Relaxed structures from a DFT study of Cr on Al's site at the 1/2⟨110⟩ edge dislocation in Al (Fm-3m)

They can include metastable forms and reference structures, such as a clean host or a free molecule. Learned potentials proposed many of the starting structures, and made any amorphous part.

The defect in the perfect supercell (Al287Cr, net moment 1.3 μB), relaxed in PBEsol with the first 48 atoms held:
288
Lattice="22.7141 0 0 11.357 20.8642 0 0 0 9.8355" pbc="T T T"
Al 5.679 6.955 0
Al 8.518 6.955 0
Al 11.357 6.955 0
Al 14.196 6.955 0
Al 9.937 2.318 0.82
Al 18.455 9.273 0.82
Al 21.294 9.273 0.82
Al 24.134 9.273 0.82
Al 21.294 16.228 0.82
Al 8.518 4.637 1.639
Al 11.357 4.637 1.639
Al 19.875 11.591 1.639
Al 22.714 11.591 1.639
Al 9.937 0 2.459
Al 7.098 6.955 2.459
Al 9.937 6.955 2.459
Al 12.777 6.955 2.459
Al 21.294 13.91 2.459
Al 17.036 9.273 3.279
Al 19.875 9.273 3.279
Al 22.714 9.273 3.279
Al 25.553 9.273 3.279
Al 9.937 4.637 4.098
Al 21.294 11.591 4.098
Al 5.679 6.955 4.918
Al 8.518 6.955 4.918
Al 11.357 6.955 4.918
Al 14.196 6.955 4.918
Al 9.937 2.318 5.737
Al 18.455 9.273 5.737
Al 21.294 9.273 5.737
Al 24.134 9.273 5.737
Al 21.294 16.228 5.737
Al 8.518 4.637 6.557
Al 11.357 4.637 6.557
Al 19.875 11.591 6.557
Al 22.714 11.591 6.557
Al 9.937 0 7.377
Al 7.098 6.955 7.377
Al 9.937 6.955 7.377
Al 12.777 6.955 7.377
Al 21.294 13.91 7.377
Al 17.036 9.273 8.196
Al 19.875 9.273 8.196
Al 22.714 9.273 8.196
Al 25.553 9.273 8.196
Al 9.937 4.637 9.016
Al 21.294 11.591 9.016
Al 11.36 0 0.003
Al 14.202 -0.001 0.005
Al 17.04 6.951 0.003
Al 19.88 6.95 0.003
Al 22.712 6.951 0.001
Al 25.55 6.951 0
Al 28.388 13.907 0
Al 17.028 20.861 -0.001
Al 19.871 20.861 0
Al 1.41 2.303 0.821
Al 4.253 2.311 0.819
Al 7.095 2.315 0.821
Al 12.778 2.317 0.822
Al 15.622 2.31 0.825
Al 18.466 2.306 0.821
Al 21.297 2.276 0.825
Al 7.099 9.274 0.822
Al 9.936 9.278 0.817
Al 12.773 9.274 0.82
Al 15.615 9.274 0.82
Al 26.974 9.274 0.819
Al 12.797 16.215 0.827
Al 15.616 16.228 0.822
Al 18.453 16.233 0.816
Al 24.137 16.234 0.82
Al 26.969 16.226 0.825
Al 29.79 16.212 0.829
Al 9.938 16.301 0.767
Al 2.833 4.627 1.64
Al 5.675 4.633 1.639
Al 14.2 4.632 1.638
Al 17.043 4.627 1.641
Al 19.882 4.626 1.643
Al 22.709 4.627 1.643
Al 8.52 11.598 1.631
Al 11.353 11.599 1.632
Al 14.192 11.593 1.638
Al 17.034 11.591 1.639
Al 25.555 11.592 1.639
Al 28.395 11.592 1.639
Al 11.314 18.548 1.568
Al 14.159 18.533 1.627
Al 17.023 18.546 1.637
Al 19.868 18.546 1.639
Al 22.718 18.547 1.641
Al 25.564 18.549 1.644
Al 28.426 18.537 1.632
Al 31.277 18.55 1.577
Al 9.936 13.919 2.441
Al 12.74 20.847 2.447
Al 15.591 20.85 2.446
Al 7.091 -0.002 2.459
Al 12.782 0.002 2.463
Al 21.297 0.007 2.512
Al 4.257 6.953 2.461
Al 15.618 6.953 2.461
Al 18.46 6.95 2.463
Al 21.295 6.952 2.462
Al 24.131 6.95 2.461
Al 12.776 13.907 2.459
Al 15.616 13.906 2.458
Al 18.456 13.912 2.457
Al 24.133 13.913 2.459
Al 26.971 13.908 2.462
Al 29.809 13.906 2.46
Al 26.996 20.854 2.451
Al 29.849 20.851 2.451
Al 11.353 16.24 3.233
Al 31.233 16.239 3.238
Al 2.834 2.311 3.276
Al 5.673 2.313 3.278
Al 8.518 2.314 3.28
Al 11.356 2.316 3.278
Al 14.197 2.312 3.28
Al 17.042 2.311 3.278
Al 19.879 2.314 3.292
Al 22.713 2.317 3.292
Al 5.68 9.274 3.276
Al 8.518 9.277 3.277
Al 11.354 9.277 3.276
Al 14.194 9.273 3.278
Al 14.196 16.228 3.286
Al 17.03 16.229 3.277
Al 19.874 16.23 3.276
Al 22.713 16.227 3.279
Al 25.557 16.23 3.281
Al 28.392 16.227 3.293
Al 4.255 4.635 4.097
Al 7.095 4.631 4.098
Al 12.779 4.633 4.097
Al 15.621 4.635 4.098
Al 18.462 4.634 4.1
Al 21.296 4.627 4.106
Al 24.131 4.635 4.099
Al 7.101 11.593 4.097
Al 9.936 11.601 4.091
Al 12.77 11.594 4.097
Al 15.611 11.593 4.099
Al 18.452 11.595 4.099
Al 24.137 11.597 4.098
Al 26.977 11.593 4.099
Al 12.762 18.545 4.093
Al 15.607 18.544 4.095
Al 18.452 18.547 4.097
Al 21.294 18.546 4.098
Al 24.136 18.546 4.1
Al 26.981 18.549 4.102
Al 29.826 18.547 4.103
Al 32.651 18.546 4.098
Al 2.839 0.001 4.903
Al 5.674 -0.001 4.915
Al 8.518 0.001 4.918
Al 11.357 -0.002 4.92
Al 14.201 -0.001 4.919
Al 17.035 0 4.91
Al 17.038 6.955 4.919
Al 19.878 6.95 4.92
Al 22.714 6.951 4.919
Al 25.552 6.954 4.92
Al 8.519 13.911 4.904
Al 11.353 13.914 4.904
Al 14.19 13.917 4.919
Al 17.034 13.916 4.916
Al 19.875 13.912 4.919
Al 22.714 13.913 4.916
Al 25.558 13.915 4.919
Al 28.398 13.917 4.921
Al 11.355 20.853 4.959
Al 31.235 20.852 4.964
Al 1.423 2.322 5.736
Al 4.26 2.32 5.734
Al 7.098 2.315 5.738
Al 12.775 2.316 5.739
Al 15.615 2.322 5.738
Al 18.455 2.321 5.738
Al 7.1 9.278 5.736
Al 9.937 9.276 5.735
Al 12.772 9.278 5.734
Al 15.614 9.275 5.736
Al 26.975 9.275 5.736
Al 9.934 16.221 5.685
Al 12.74 16.241 5.745
Al 15.592 16.238 5.745
Al 18.449 16.227 5.734
Al 24.14 16.23 5.738
Al 29.848 16.245 5.75
Al 21.296 2.309 5.755
Al 26.998 16.242 5.751
Al 2.837 4.636 6.558
Al 5.677 4.636 6.557
Al 14.198 4.636 6.557
Al 17.039 4.635 6.558
Al 19.878 4.629 6.565
Al 22.712 4.63 6.566
Al 8.522 11.602 6.554
Al 11.35 11.602 6.553
Al 14.188 11.601 6.555
Al 17.032 11.596 6.558
Al 25.557 11.596 6.558
Al 28.399 11.601 6.557
Al 11.311 18.543 6.62
Al 17.024 18.543 6.553
Al 19.87 18.545 6.556
Al 22.72 18.546 6.558
Al 25.565 18.547 6.56
Al 31.274 18.544 6.628
Al 14.162 18.556 6.565
Al 28.429 18.56 6.57
Al 1.441 0.016 7.367
Al 4.262 0.002 7.372
Al 15.615 0 7.375
Al 18.434 0.013 7.369
Al 21.296 6.95 7.38
Al 4.258 6.954 7.377
Al 15.617 6.954 7.376
Al 18.459 6.954 7.376
Al 24.133 6.955 7.375
Al 12.766 13.922 7.375
Al 15.609 13.918 7.372
Al 18.453 13.911 7.375
Al 24.136 13.913 7.376
Al 26.979 13.917 7.377
Al 29.821 13.925 7.376
Al 9.934 13.952 7.372
Al 32.651 20.791 7.43
Al 18.451 20.858 7.376
Al 24.136 20.859 7.38
Al 2.843 2.321 8.197
Al 5.676 2.314 8.198
Al 8.516 2.317 8.198
Al 11.357 2.316 8.198
Al 14.2 2.317 8.202
Al 17.03 2.32 8.198
Al 19.879 2.28 8.2
Al 22.711 2.28 8.201
Al 5.681 9.277 8.197
Al 8.519 9.277 8.195
Al 11.352 9.278 8.194
Al 14.192 9.278 8.194
Al 14.164 16.241 8.203
Al 17.029 16.229 8.191
Al 19.871 16.228 8.193
Al 22.717 16.231 8.197
Al 25.56 16.231 8.197
Al 28.425 16.244 8.205
Al 11.311 16.296 8.212
Al 31.278 16.301 8.212
Al 4.257 4.635 9.019
Al 7.097 4.636 9.017
Al 12.778 4.635 9.017
Al 15.618 4.636 9.02
Al 18.462 4.628 9.018
Al 21.295 4.607 9.022
Al 24.127 4.627 9.015
Al 7.104 11.601 9.017
Al 9.937 11.621 9.009
Al 12.769 11.6 9.014
Al 15.614 11.592 9.012
Al 18.454 11.592 9.015
Al 24.135 11.592 9.015
Al 26.975 11.594 9.013
Al 12.689 18.546 9.019
Al 15.6 18.546 9.014
Al 18.446 18.546 9.013
Al 21.294 18.546 9.016
Al 24.142 18.547 9.019
Al 26.988 18.546 9.018
Al 29.899 18.547 9.013
Cr 32.651 18.546 9.016
Al 8.52 13.948 9.831
Al 11.352 13.948 9.831
Al 14.201 13.908 9.833
Al 17.031 13.912 9.83
Al 19.874 13.912 9.834
Al 22.716 13.911 9.834
Al 25.555 13.914 9.834
Al 14.163 20.848 9.827
Al 31.278 20.796 9.82
Al 34.024 20.791 9.82
Al 28.425 20.851 9.829
